Relaxed structures: amorphous SiO2/HfO2 with an oxide layer of 75% Bi and 25% Th

Each slab has the added oxide between SiO2 below and HfO2 above. Learned potentials melted, quenched and relaxed it. DFT then relaxed only its middle, for up to 12 steps.

A slab (Bi6Hf24O109Si24Th2), relaxed in r2SCAN:
165
Lattice="10.5 0 0 0 10.5 0 0 0 29" pbc="T T F"
O 1.002 2.716 5.008
O 2.278 7.878 5.029
O 2.104 0.169 5.07
O 9.487 4.816 5.125
O 1.642 5.239 5.136
O 3.65 2.209 5.273
O 10.461 9.365 5.332
Si 0.465 4.179 5.55
Si 2.14 1.703 5.622
Si 1.547 9.244 5.611
O 4.192 6.049 5.715
Si 2.596 6.413 5.734
O 9.032 7.354 5.715
O 7.857 9.764 5.678
O 6.905 5.936 5.773
O 5.622 3.816 5.872
O 6.033 1.217 6.044
Si 8.516 5.862 5.986
Si 9.152 8.893 6.144
Si 4.952 2.414 6.22
Si 5.515 5.344 6.387
Si 6.982 0.121 6.747
O 0.287 3.91 7.14
O 1.738 9.137 7.215
O 2.01 1.713 7.258
O 2.138 6.531 7.289
O 8.753 5.523 7.55
O 6.092 9.52 7.576
O 8.085 0.843 7.73
O 4.447 2.524 7.771
O 9.304 9.105 7.779
O 5.449 5.414 8.023
O 3.814 0.083 8.138
Si 2.284 7.912 8.112
Si 9.769 4.477 8.24
Si 3.244 1.565 8.301
O 3.886 8.082 8.36
Si 4.805 9.402 8.547
Si 8.792 10.241 8.815
O 8.687 3.475 8.923
O 0.213 5.021 9.439
O 1.392 7.905 9.426
O 10.047 0.446 9.609
Si 5.587 5.58 9.595
O 2.857 1.912 9.837
O 6.441 6.864 10.013
O 8.014 9.458 10.004
O 6.305 4.21 10.128
O 5.236 9.642 10.097
Si 7.873 3.893 10.264
O 4.122 5.735 10.299
O 8.572 5.254 10.901
Si 10.233 5.141 10.99
Si 1.181 7.852 10.998
Si 10.348 0.169 11.178
O 8.19 2.681 11.23
Si 2.633 1.538 11.401
O 0.137 6.686 11.403
O 0.392 9.162 11.507
O 1.099 1.082 11.642
Th 7.426 7.941 11.616
Si 5.243 10.374 11.56
O 6.308 1.092 11.709
Si 3.757 6.351 11.739
O 2.65 7.593 11.661
O 3.713 0.38 11.818
O 0.189 4.089 12.049
O 9.022 0.41 12.112
Si 7.781 1.524 12.249
O 2.841 2.715 12.463
O 3.003 5.268 12.626
O 5.032 6.825 12.627
O 5.828 9.28 12.582
Si 2.774 3.942 13.497
O 8.454 7.582 13.61
O 7.891 2.095 13.743
Bi 9.97 2.814 14.126
Bi 0.014 6.289 14.126
O 9.062 4.768 14.185
O 1.387 4.382 14.304
Bi 4.115 7.914 14.352
O 3.662 3.692 14.808
O 5.729 8.29 15.469
Bi 7.486 4.258 15.688
Bi 7.872 8.331 15.699
O 3.687 6.352 15.754
Bi 2.013 0.833 15.902
O 0.29 10.21 16.041
O 0.686 6.13 16.126
O 9.196 3.062 16.163
Hf 2.411 4.725 16.194
O 7.44 6.351 16.237
O 1.396 2.792 16.473
Th 5.301 6.599 17.638
O 3.95 4.391 17.675
O 9.346 8.149 17.742
O 1.822 0.546 17.908
O 4.204 1.255 17.945
O 6.651 4.421 17.852
O 4.107 8.539 17.896
O 6.723 8.542 17.894
Hf 10.403 3.12 18.034
O 1.419 4.802 18.042
O 9.348 4.87 17.953
O 9.686 1.227 18.129
O 6.708 1.258 18.072
O 1.384 8.172 18.071
Hf 0.098 9.86 18.151
Hf 0.114 6.522 18.255
Hf 5.333 2.891 18.444
Hf 5.349 10.078 18.46
O 3.813 6.44 19.408
Hf 8.132 1.227 19.52
Hf 7.966 4.802 19.499
Hf 7.989 8.208 19.494
Hf 2.754 8.27 19.509
Hf 2.741 1.21 19.566
Hf 2.746 4.701 19.556
O 9.071 3.064 19.669
O 9.114 9.887 19.656
O 1.336 2.873 19.763
O 6.592 6.478 19.772
O 9.15 6.541 19.761
O 3.907 2.986 19.866
O 3.919 10.028 19.902
O 6.58 3.014 20.015
O 1.341 6.428 19.986
O 1.323 9.968 19.991
O 6.608 9.968 20.021
O 2.477 1.222 21.633
O 7.724 1.218 21.621
O 2.481 4.72 21.64
O 7.727 4.725 21.624
O 2.478 8.215 21.633
O 7.726 8.217 21.628
O 5.198 1.211 21.822
O 10.453 1.221 21.823
O 5.203 4.714 21.83
O 10.454 4.717 21.827
O 5.201 8.211 21.828
O 10.452 8.219 21.821
Hf 1.071 2.969 22.122
Hf 6.314 2.963 22.105
Hf 1.072 6.468 22.118
Hf 6.32 6.464 22.116
Hf 1.069 9.968 22.113
Hf 6.315 9.963 22.11
Hf 3.733 1.21 23.218
Hf 8.98 1.218 23.207
Hf 3.736 4.711 23.223
Hf 8.981 4.717 23.21
Hf 3.733 8.21 23.219
Hf 8.984 8.218 23.21
O 2.441 2.962 23.597
O 4.885 2.957 23.64
O 7.689 2.97 23.573
O 10.129 2.966 23.643
O 2.441 6.47 23.595
O 4.885 6.46 23.646
O 7.691 6.469 23.589
O 10.13 6.47 23.637
O 2.442 9.967 23.584
O 4.884 9.96 23.643
O 7.689 9.974 23.579
O 10.13 9.968 23.636

A slab (Bi6Hf24O109Si24Th2), relaxed in r2SCAN:
165
Lattice="10.5 0 0 0 10.5 0 0 0 30" pbc="T T F"
O 3.56 4.599 5.39
O 1.228 3.155 5.593
O 6.222 5.467 5.644
O 5.62 2.829 5.717
O 1.014 5.761 5.743
O 0.452 0.403 5.988
Si 5.069 4.354 6.037
Si 2.032 4.522 6.042
O 6.392 0.08 6.101
O 8.871 6.285 6.058
O 6.923 8.059 6.166
O 0.21 8.219 6.248
Si 7.275 6.494 6.399
Si 10.4 6.647 6.544
Si 0.953 1.858 6.554
Si 6.131 1.59 6.668
Si 10.399 9.663 6.92
Si 7.186 9.444 6.98
O 8.786 9.761 7.091
O 2.431 1.623 7.164
O 7.603 1.926 7.228
O 10.278 2.245 7.608
O 4.848 4.446 7.644
O 2.263 4.556 7.654
O 5.017 1.381 7.822
O 8.531 4.134 7.983
O 7.056 6.276 7.991
Si 8.781 2.547 8.115
O 0.083 6.417 8.154
Si 3.51 1.493 8.356
O 0.661 9.747 8.366
O 6.623 9.384 8.515
Si 3.548 4.322 8.613
Si 7.683 5.137 8.922
O 3.064 0.186 9.165
O 3.448 2.837 9.26
O 8.62 2.05 9.632
Si 1.738 9.851 9.58
Si 10.267 6.252 9.743
O 6.591 4.366 9.814
O 3.64 5.418 9.752
O 8.72 5.849 9.919
Si 6.458 9.309 10.146
O 0.633 4.99 10.243
O 2.412 8.496 10.18
O 4.91 9.183 10.56
O 0.893 0.109 10.707
O 7.118 0.186 10.798
O 10.488 7.456 10.816
O 7.109 7.971 10.811
Si 8.018 1.526 11.028
O 0.95 2.608 11.119
Si 3.64 8.472 11.283
Si 6.512 4.224 11.431
Si 3.772 5.368 11.354
Si 1.006 4.149 11.55
O 7.148 2.74 11.749
O 3.944 6.917 11.727
Si 0.438 1.207 11.764
O 4.948 4.355 11.847
O 9.314 1.224 11.972
O 2.48 4.652 12.01
O 7.199 5.513 12.104
Si 7.236 7.15 12.233
Si 10.233 7.759 12.419
O 3.266 9.255 12.618
O 8.7 7.493 12.782
O 0.108 4.265 12.888
O 0.147 9.24 12.851
O 1.286 1.126 13.18
O 6.176 7.626 13.344
O 4.441 1.379 13.425
O 0.579 6.755 13.403
Bi 6.272 0.771 14.146
Bi 2.879 2.513 14.061
Si 0.264 5.313 14.148
Bi 1.814 9.665 14.1
O 9.451 5.176 15.045
O 1.587 5.016 15.052
Hf 6.067 7.656 15.353
O 2.598 1.148 15.535
O 6.462 2.276 15.537
O 6.039 9.737 15.638
O 7.895 7.938 15.886
O 6.183 5.764 15.969
Bi 2.127 6.496 16.518
O 1.295 9.579 16.605
Bi 8.232 2.051 16.896
Th 8.536 5.937 16.923
O 0.149 7.055 16.866
Bi 5.353 4.03 17.187
Hf 2.489 0.543 17.476
O 7.429 3.909 17.488
O 5.693 7.918 17.486
Hf 7.216 9.34 17.511
O 6.923 0.805 17.946
O 9.197 10.275 17.915
O 4.297 0.136 17.983
O 2.199 5.126 17.997
Hf 0.17 8.83 18.038
O 1.988 2.221 18.32
O 8.591 7.825 18.344
O 8.988 2.301 19.029
O 5.33 2.543 19.03
O 5.284 5.247 19.016
O 1.687 7.58 18.956
O 1.572 10.142 19.135
O 9.055 5.437 19.242
O 6.689 9.367 19.493
Hf 5.309 0.552 19.621
Th 5.336 7.477 19.739
Hf 8.91 0.445 19.936
Hf 1.843 5.525 19.917
O 9.948 9.102 20.147
Hf 1.876 2.36 20.259
O 0.572 3.972 20.344
Hf 8.982 7.273 20.276
O 4.017 9.318 20.286
Hf 8.976 3.749 20.364
Hf 5.228 3.761 20.516
O 3.155 4.06 20.457
Hf 2.163 8.755 20.493
O 7.176 1.055 20.801
O 0.072 1.313 20.829
O 3.689 1.415 20.794
O 3.33 6.767 20.773
O 7.13 4.089 20.863
O 0.281 6.591 20.89
O 7.152 6.803 20.853
O 1.874 2.665 22.449
O 5.376 2.669 22.446
O 8.868 2.671 22.45
O 1.89 7.914 22.442
O 5.383 7.918 22.442
O 8.876 7.919 22.448
O 1.879 0.139 22.638
O 5.383 0.142 22.637
O 8.881 0.141 22.64
O 1.882 5.387 22.641
O 5.382 5.389 22.644
O 8.882 5.393 22.651
Hf 0.13 1.255 22.931
Hf 3.63 1.256 22.926
Hf 7.13 1.261 22.929
Hf 0.134 6.503 22.931
Hf 3.634 6.505 22.928
Hf 7.13 6.508 22.934
Hf 1.88 3.919 24.034
Hf 5.379 3.919 24.034
Hf 8.878 3.92 24.038
Hf 1.884 9.167 24.027
Hf 5.383 9.17 24.026
Hf 8.881 9.172 24.032
O 0.124 2.623 24.404
O 3.629 2.625 24.401
O 7.123 2.627 24.407
O 0.139 7.873 24.398
O 3.638 7.876 24.399
O 7.128 7.878 24.406
O 0.134 5.065 24.464
O 3.628 5.069 24.459
O 7.129 5.07 24.463
O 0.132 10.314 24.457
O 3.631 10.318 24.451
O 7.133 10.321 24.454

A slab (Bi6Hf24O109Si24Th2), relaxed in r2SCAN:
165
Lattice="10.5 0 0 0 10.5 0 0 0 30" pbc="T T F"
O 8.038 7.598 5.434
O 1.297 8.131 5.519
O 9.515 9.741 5.456
O 1.614 5.299 5.636
O 1.598 0.231 5.683
O 8.597 4.931 5.819
O 2.584 2.646 5.933
O 6.602 9.758 5.912
Si 0.568 9.525 6.016
Si 8.099 9.102 6.063
O 4.185 0.449 6.394
O 0.085 3.268 6.431
Si 1.607 3.85 6.441
Si 8.619 6.443 6.397
Si 1.216 6.733 6.36
Si 2.69 1.112 6.516
O 10.165 6.702 6.799
Si 9.147 3.828 6.895
O 7.977 2.748 7.061
Si 5.559 10.349 7.052
O 0.426 9.484 7.643
O 2.138 6.81 7.695
O 8.351 9.051 7.675
O 6.371 1.012 7.799
O 7.773 6.522 7.77
O 2.039 4.202 7.959
O 2.243 1.185 8.085
O 9.152 0.88 8.261
Si 7.746 1.691 8.256
O 5.19 9.317 8.284
O 9.245 4.48 8.403
Si 9.56 9.828 8.431
Si 2.451 5.575 8.707
O 6.657 4.666 9.03
Si 8.066 5.465 8.951
O 4.051 5.562 8.953
Si 2.873 2.08 9.434
O 4.286 3.059 9.482
Si 5.13 4.532 9.622
O 7.465 2.08 9.811
O 6.43 7.621 9.843
Si 5.573 8.982 9.802
O 9.694 9.504 10.018
O 1.62 5.533 10.108
O 1.693 2.921 10.173
O 6.421 10.207 10.4
O 3.076 0.847 10.476
O 8.22 5.995 10.46
O 4.272 8.592 10.662
Si 7.063 1.056 11.029
Si 1.299 4.228 11.041
Si 6.731 6.512 10.957
O 5.553 5.295 11.065
O 10.263 4.06 11.531
Si 9.735 10.14 11.541
O 0.531 0.679 11.64
Si 2.14 0.471 11.76
O 8.439 0.605 11.772
O 6.044 1.791 12.033
O 2.32 9.409 12.093
Si 3.815 8.782 12.192
O 2.218 4.318 12.378
O 6.822 7.102 12.44
O 9.815 9.069 12.733
Si 9.505 4.437 12.925
O 2.705 1.361 13.013
O 7.887 4.352 12.965
O 3.647 7.373 12.97
O 4.801 9.755 12.997
O 9.996 5.872 13.425
Bi 4.847 1.27 13.644
O 4.457 3.623 13.77
Si 2.933 4.169 13.81
Bi 6.387 5.573 13.75
O 9.907 3.31 14.097
Si 3.169 7.197 14.527
Bi 0.748 1.776 14.645
O 2.998 5.573 14.642
Th 9.997 7.749 14.56
O 2.141 3.244 14.912
O 1.77 7.893 14.894
O 7.535 6.941 15.157
O 4.475 7.586 15.433
O 9.369 9.381 15.981
Bi 9.078 4.048 16.283
O 10.209 5.777 16.352
Bi 4.377 3.954 16.531
Hf 6.166 7.508 16.451
O 0.019 2.404 16.616
Bi 8.117 0.334 16.718
O 5.745 2.478 16.941
O 5.736 5.586 16.962
O 6.434 9.443 16.965
O 9.591 3.958 18.439
O 9.621 0.469 18.468
Th 0.504 5.95 18.526
O 1.765 3.92 18.595
O 7.087 7.385 18.557
O 4.638 7.655 18.628
O 9.727 7.852 18.612
O 1.682 0.61 18.706
O 4.529 0.594 18.725
O 4.428 4.102 18.704
O 1.842 7.853 18.662
O 7.072 0.679 18.766
Hf 0.469 2.307 18.806
O 6.963 4.09 18.888
Hf 5.718 2.331 19.028
Hf 5.67 9.433 19.016
Hf 5.741 5.81 19.107
Hf 0.47 9.396 19.102
Hf 3.103 0.639 20.226
Hf 3.016 4.09 20.244
Hf 8.395 4.083 20.243
O 9.467 5.843 20.246
Hf 3.162 7.628 20.207
Hf 8.382 7.605 20.167
Hf 8.414 0.621 20.288
O 9.569 2.32 20.328
O 4.238 2.376 20.478
O 4.242 5.864 20.461
O 4.226 9.364 20.494
O 1.7 2.362 20.642
O 1.754 5.856 20.596
O 6.981 9.312 20.597
O 9.539 9.404 20.563
O 7.024 2.31 20.719
O 7.003 5.909 20.724
O 1.718 9.392 20.71
O 2.88 0.61 22.349
O 2.881 7.61 22.348
O 8.131 0.61 22.353
O 2.878 4.11 22.351
O 8.13 4.109 22.355
O 8.132 7.609 22.354
O 0.352 0.61 22.542
O 5.603 0.61 22.546
O 0.35 4.111 22.546
O 5.601 4.108 22.545
O 0.352 7.61 22.545
O 5.605 7.609 22.545
Hf 1.466 2.361 22.833
Hf 6.718 2.36 22.838
Hf 1.466 5.861 22.832
Hf 6.717 5.858 22.836
Hf 1.468 9.36 22.83
Hf 6.719 9.359 22.835
Hf 4.131 0.608 23.935
Hf 9.383 0.608 23.936
Hf 4.13 4.107 23.936
Hf 9.381 4.109 23.939
Hf 4.131 7.608 23.933
Hf 9.382 7.609 23.938
O 2.835 2.361 24.308
O 8.087 2.361 24.313
O 2.834 5.864 24.306
O 8.085 5.861 24.312
O 2.836 9.363 24.305
O 8.086 9.362 24.311
O 0.029 2.358 24.359
O 5.277 2.359 24.363
O 0.028 5.86 24.36
O 5.276 5.857 24.358
O 0.029 9.36 24.358
O 5.277 9.358 24.358

A slab (Bi6Hf24O109Si24Th2), relaxed in r2SCAN:
165
Lattice="10.5 0 0 0 10.5 0 0 0 30" pbc="T T F"
O 3.55 8.438 5.4
O 6.117 7.909 5.461
O 8.722 7.001 5.632
O 0.806 8.001 5.594
O 2.307 5.9 5.841
Si 2.321 7.546 6.022
O 5.354 0.035 6.059
O 6.654 5.325 6.102
Si 4.986 8.916 6.086
Si 7.18 6.887 6.192
O 6.625 2.439 6.463
Si 10.06 7.42 6.498
O 7.717 10.283 6.928
Si 6.469 0.862 6.984
O 0.992 3.598 7.035
Si 6.401 3.985 7.045
Si 1.484 5.181 7.089
O 0.138 6.085 7.259
O 4.889 4.062 7.614
O 2.421 7.739 7.637
O 9.618 8.591 7.55
O 7.299 7.582 7.678
O 4.834 8.659 7.693
Si 8.091 9.01 7.915
O 7.447 4.266 8.244
O 2.571 5.163 8.315
Si 1.266 2.675 8.37
O 0.709 1.144 8.482
Si 3.432 8.661 8.487
O 2.777 10.134 8.479
O 6.251 1.048 8.608
O 2.889 2.609 8.561
Si 3.678 4.028 8.681
Si 1.499 0.118 9.419
O 8.346 9.453 9.48
O 0.62 9.318 9.68
O 0.903 3.274 9.834
Si 7.864 4.135 9.82
O 3.424 7.67 9.82
Si 6.455 1.544 10.129
O 9.363 4.729 10.058
O 3.931 4.85 10.098
O 9.577 7.276 10.113
O 7.753 2.521 10.163
Si 9.676 8.861 10.256
O 5.111 2.396 10.512
O 1.334 5.974 10.53
Si 3.001 6.189 10.506
O 6.84 4.952 10.748
Si 10.218 5.935 10.741
O 1.655 0.951 10.839
O 6.461 0.321 11.214
Si 1.442 2.573 11.2
O 2.879 2.986 11.793
O 9.824 9.256 11.825
Si 4.408 2.529 11.986
O 4.584 8.993 12.004
O 3.389 6.363 12.071
O 9.452 1.229 12.324
O 0.451 3.182 12.322
O 9.828 6.013 12.338
Si 5.416 10.297 12.37
O 4.404 1.04 12.686
Bi 6.681 4.909 12.808
O 5.193 3.482 12.99
O 8.244 3.5 12.958
Bi 2.905 8.156 12.975
Si 9.951 10.363 12.989
Si 9.596 2.672 13.09
O 7.898 7.777 13.08
Si 9.208 6.867 13.566
O 6.252 9.887 13.719
O 0.798 10.375 13.912
Si 7.526 9.005 14.094
O 8.799 10.038 14.111
O 10.341 7.769 14.284
O 10.064 2.404 14.62
O 8.584 5.86 14.695
O 3.62 7.392 14.779
Bi 2.095 1.219 15.05
O 7.608 8.443 15.599
O 3.408 10.23 15.576
Bi 0.849 6.269 15.798
Th 9.837 9.488 16.301
Hf 7.774 6.46 16.535
Bi 9.203 2.774 16.598
Th 3.9 8.401 16.712
O 0.96 0.723 16.766
O 8.564 0.769 16.781
O 1.49 8.06 16.827
O 7.227 4.549 16.87
O 9.646 7.138 16.87
O 0.857 4.418 16.994
O 6.008 7.202 17.246
O 3.091 6.83 18.493
O 10.46 2.489 18.618
O 5.153 9.323 18.579
O 10.469 9.548 18.598
Bi 6.607 0.736 18.657
O 2.508 2.442 18.718
O 7.92 2.672 18.73
O 8.03 6.226 18.726
O 7.792 9.331 18.74
O 2.564 9.653 18.706
Hf 6.764 4.372 18.843
Hf 1.219 0.779 18.905
Hf 1.198 4.112 18.905
Hf 1.266 7.904 18.989
O 5.224 3.164 19.094
O 0.513 6.048 19.064
Hf 6.431 7.746 19.212
O 5.543 5.814 19.575
Hf 3.808 2.474 20.25
O 5.007 0.815 20.302
Hf 9.148 2.514 20.308
Hf 9.316 6.077 20.328
Hf 3.785 6.288 20.287
Hf 9.113 9.547 20.277
Hf 3.892 9.636 20.267
O 10.302 0.777 20.435
O 10.325 4.2 20.485
O 2.768 4.415 20.517
O 10.282 7.899 20.502
O 7.753 0.804 20.646
O 2.471 0.812 20.717
O 7.782 4.368 20.707
O 2.435 7.9 20.744
O 4.997 7.957 20.674
O 7.784 7.797 20.801
O 3.643 2.607 22.401
O 8.892 2.605 22.4
O 3.644 6.096 22.4
O 8.892 6.101 22.399
O 3.646 9.597 22.395
O 8.898 9.599 22.399
O 1.113 2.6 22.59
O 6.363 2.602 22.594
O 1.114 6.099 22.591
O 6.364 6.099 22.596
O 1.118 9.6 22.598
O 6.369 9.598 22.588
Hf 2.23 0.851 22.88
Hf 7.481 0.852 22.876
Hf 2.233 4.351 22.882
Hf 7.482 4.351 22.882
Hf 2.233 7.848 22.878
Hf 7.484 7.849 22.881
Hf 4.895 2.6 23.986
Hf 10.144 2.6 23.985
Hf 4.895 6.098 23.988
Hf 10.146 6.099 23.985
Hf 4.898 9.597 23.98
Hf 10.145 9.599 23.987
O 3.602 7.85 24.35
O 6.04 0.847 24.401
O 0.789 0.851 24.409
O 3.598 0.852 24.351
O 8.846 0.853 24.352
O 0.793 4.347 24.408
O 6.043 4.346 24.412
O 3.599 4.357 24.36
O 8.85 4.357 24.358
O 0.795 7.847 24.407
O 6.045 7.851 24.408
O 8.852 7.852 24.357

A slab (Bi6Hf24O109Si24Th2), relaxed in r2SCAN:
165
Lattice="10.5 0 0 0 10.5 0 0 0 30" pbc="T T F"
O 10.174 3.996 5.443
O 0.719 6.55 5.511
O 10.313 9.225 5.604
O 7.575 3.194 5.745
O 9.475 1.37 5.834
O 2.319 4.42 5.822
O 6.128 1.006 5.921
O 4.923 3.544 6.096
Si 0.816 5 6.075
Si 9.132 2.937 6.152
Si 0.765 8.012 6.215
O 2.261 8.677 6.275
Si 6.217 2.586 6.422
O 4.152 6.164 6.364
Si 10.264 0.127 6.488
O 5.412 8.695 6.498
Si 3.755 4.588 6.594
O 3.888 0.28 6.674
O 1.303 0.606 6.704
Si 5.433 10.312 6.815
Si 2.505 10.096 7.077
Si 4.936 7.294 7.24
O 0.504 5.069 7.673
O 6.242 6.45 7.687
O 9.269 3.171 7.756
O 0.287 7.834 7.759
O 6.409 2.52 8.047
O 9.679 10.195 7.951
O 8.171 8.088 8.109
O 3.454 4.271 8.158
O 6.099 10.469 8.298
Si 9.75 4.507 8.541
O 4.032 7.667 8.544
Si 9.619 8.668 8.509
O 8.523 5.543 8.667
Si 7.463 6.754 8.68
O 2.544 9.824 8.669
Si 6.594 1.3 9.109
O 1.947 2.471 9.495
Si 2.679 3.892 9.515
Si 3.593 8.845 9.546
O 8.104 1.586 9.705
O 9.839 3.828 9.986
O 6.767 7.008 10.103
O 9.773 8.569 10.12
O 5.064 9.251 10.144
O 1.721 5.064 10.242
O 5.647 1.429 10.412
Si 8.768 2.775 10.64
O 3.754 4.081 10.784
Si 6.146 8.293 10.911
O 2.812 8.364 10.878
Bi 1.418 0.989 10.971
O 7.463 9.075 11.382
O 3.346 1.002 11.591
O 9.827 2.015 11.628
O 7.764 3.593 11.55
Si 9.033 8.54 11.611
Si 2.542 4.878 11.666
Si 4.904 1.314 11.887
Bi 5.916 4.474 11.993
O 5.211 7.542 11.999
Si 3.604 7.739 12.19
O 3.034 6.25 12.354
O 9.027 7.111 12.353
O 9.694 9.662 12.564
O 5.214 2.658 12.709
O 5.358 0.011 12.796
O 2.008 3.883 12.758
O 0.903 1.321 13.343
Si 9.969 2.209 13.269
O 3.437 8.69 13.47
O 10.18 3.744 13.782
O 8.661 1.696 14.017
O 6.066 5.222 13.989
Si 4.594 9.8 14.093
Bi 8.419 10.051 14.286
Th 9.392 6.049 14.368
O 1.085 6.031 14.509
O 3.588 0.353 14.795
Hf 1.618 4.042 14.766
O 3.557 4.485 15.002
O 5.629 9.034 15.017
Hf 1.628 0.475 15.126
Si 5.164 4.662 15.229
O 9.182 8.114 15.414
O 10.072 0.149 15.473
O 1.465 2.305 15.818
O 5.914 3.356 15.778
O 1.532 9.017 15.762
Bi 2.502 7.208 15.894
O 8.241 5.701 16.276
O 0.147 4.387 16.37
O 5.179 5.843 16.406
Bi 6.842 7.344 16.573
O 0.737 7.004 17.112
Th 9.884 2.094 17.162
Hf 10.366 9.004 17.152
O 1.038 0.349 17.398
Bi 5.4 2.276 17.486
Hf 9.891 5.598 17.836
O 7.543 2.032 17.877
O 8.969 10.324 17.878
O 3.29 3.94 18.071
O 3.224 7.09 18.096
O 8.864 7.419 18.205
O 3.564 0.213 18.297
O 9.223 3.834 18.5
Hf 4.508 5.513 18.459
O 6.128 6.763 18.632
O 5.914 4.023 18.718
O 0.872 8.903 19.049
O 0.883 2.247 19.11
Hf 1.847 0.355 19.25
O 6.26 9.316 19.325
O 0.899 5.51 19.355
Hf 7.795 0.249 19.496
Hf 1.98 7.3 19.622
Hf 7.621 3.501 19.652
Hf 2.136 3.674 19.68
O 6.058 1.478 19.805
Hf 7.604 7.385 19.792
Hf 4.752 10.474 19.849
O 3.412 5.512 20.215
O 8.256 5.482 20.204
O 3.196 1.863 20.259
O 8.703 1.876 20.282
O 3.263 8.988 20.282
O 8.63 9.041 20.32
O 2.026 0.199 21.873
O 7.278 0.199 21.874
O 2.027 3.709 21.871
O 7.278 3.712 21.876
O 2.019 7.195 21.874
O 7.269 7.196 21.876
O 4.548 0.2 22.069
O 9.802 0.196 22.062
O 4.553 3.705 22.068
O 9.802 3.701 22.066
O 4.545 7.204 22.075
O 9.795 7.198 22.07
Hf 8.688 1.948 22.356
Hf 3.437 1.954 22.357
Hf 8.678 5.448 22.361
Hf 3.431 5.452 22.361
Hf 8.683 8.947 22.358
Hf 3.432 8.951 22.361
Hf 0.768 0.196 23.453
Hf 6.018 0.201 23.455
Hf 0.769 3.7 23.453
Hf 6.02 3.704 23.458
Hf 0.764 7.196 23.457
Hf 6.015 7.201 23.461
O 2.06 1.952 23.822
O 7.311 1.953 23.822
O 2.055 5.45 23.832
O 7.305 5.452 23.837
O 2.056 8.949 23.828
O 7.308 8.949 23.827
O 10.121 1.946 23.881
O 4.871 1.952 23.884
O 10.114 5.448 23.887
O 4.864 5.452 23.89
O 10.117 8.949 23.886
O 4.867 8.956 23.891
